Relaxed structures from a DFT study of gaseous Ru(acac)(CO); name: (acetylacetonato)(carbonyl)ruthenium

They can include metastable forms and fragments. An ion may have rearranged or come apart. Learned potentials proposed many of the starting structures.

The neutral form of Ru(acac)(CO) (6 C, 7 H, 3 O and 1 Ru atoms, doublet), relaxed in ωB97X-D3(BJ):
17
pbc="F F F"
Ru -0.88 1.531 1.676
C 2.897 -0.105 0.347
C 1.413 0.155 0.414
O 1.043 0.971 1.321
C 0.549 -0.488 -0.489
C -0.851 -0.347 -0.55
C -1.624 -1.117 -1.594
O -1.584 0.382 0.196
H 3.164 -0.815 -0.447
H 3.422 0.848 0.176
H 3.238 -0.496 1.318
H 1.005 -1.162 -1.214
H -0.975 -1.75 -2.214
H -2.164 -0.406 -2.238
H -2.378 -1.743 -1.094
C -2.6 2.101 2.079
O -3.676 2.44 2.312

The cation of Ru(acac)(CO) (6 C, 7 H, 3 O and 1 Ru atoms, charge +1, singlet), relaxed in ωB97X-D3(BJ):
17
pbc="F F F"
Ru 2.163 -1.264 -0.274
C 0.05 2.037 -1.718
C 0.414 0.875 -0.848
O 1.551 0.328 -1.15
C -0.417 0.464 0.204
C -0.139 -0.51 1.174
C -1.055 -0.733 2.338
O 0.912 -1.27 1.18
H -0.064 1.685 -2.756
H -0.878 2.52 -1.391
H 0.872 2.768 -1.71
H -1.345 1.02 0.331
H -1.398 -1.78 2.331
H -0.493 -0.579 3.272
H -1.919 -0.06 2.314
C 1.202 -2.416 -1.329
O 0.544 -3.084 -1.968

The anion of Ru(acac)(CO) (6 C, 7 H, 3 O and 1 Ru atoms, charge -1, triplet), relaxed in ωB97X-D3(BJ):
17
pbc="F F F"
Ru -1.045 1.651 1.771
C 2.856 -0.051 0.366
C 1.35 0.173 0.397
O 0.949 0.982 1.275
C 0.554 -0.527 -0.534
C -0.859 -0.438 -0.645
C -1.536 -1.277 -1.725
O -1.628 0.262 0.054
H 3.168 -0.765 -0.411
H 3.357 0.915 0.195
H 3.182 -0.42 1.352
H 1.069 -1.194 -1.229
H -0.828 -1.883 -2.309
H -2.085 -0.604 -2.402
H -2.277 -1.938 -1.247
C -2.597 2.339 2.36
O -3.629 2.777 2.732
